Relaxed crystal structures

NaAg2RhF6 (Fm-3m), relaxed in r2SCAN:
{"group": "Fm-3m", "cell": {"a": 8.16}, "sites": [["Ag", "8c", 0.25, 0.25, 0.25], ["Na", "4a", 0, 0, 0], ["Rh", "4b", 0.5, 0.5, 0.5], ["F", "24e", 0.2599, 0, 0]]}

K2NaIrF6 (Fm-3m), relaxed in r2SCAN:
{"group": "Fm-3m", "cell": {"a": 8.38}, "sites": [["K", "8c", 0.25, 0.25, 0.25], ["Na", "4a", 0, 0, 0], ["Ir", "4b", 0.5, 0.5, 0.5], ["F", "24e", 0.2605, 0, 0]]}

NaAgZn2F6 (Fm-3m), relaxed in r2SCAN:
{"group": "Fm-3m", "cell": {"a": 7.965}, "sites": [["Zn", "8c", 0.25, 0.25, 0.25], ["Na", "4a", 0, 0, 0], ["Ag", "4b", 0.5, 0.5, 0.5], ["F", "24d", 0, 0.25, 0.25]]}

NaAuF6 (Fm-3m), relaxed in r2SCAN:
{"group": "Fm-3m", "cell": {"a": 8.34}, "sites": [["Na", "4a", 0, 0, 0], ["Au", "4b", 0.5, 0.5, 0.5], ["F", "24e", 0.2718, 0, 0]]}
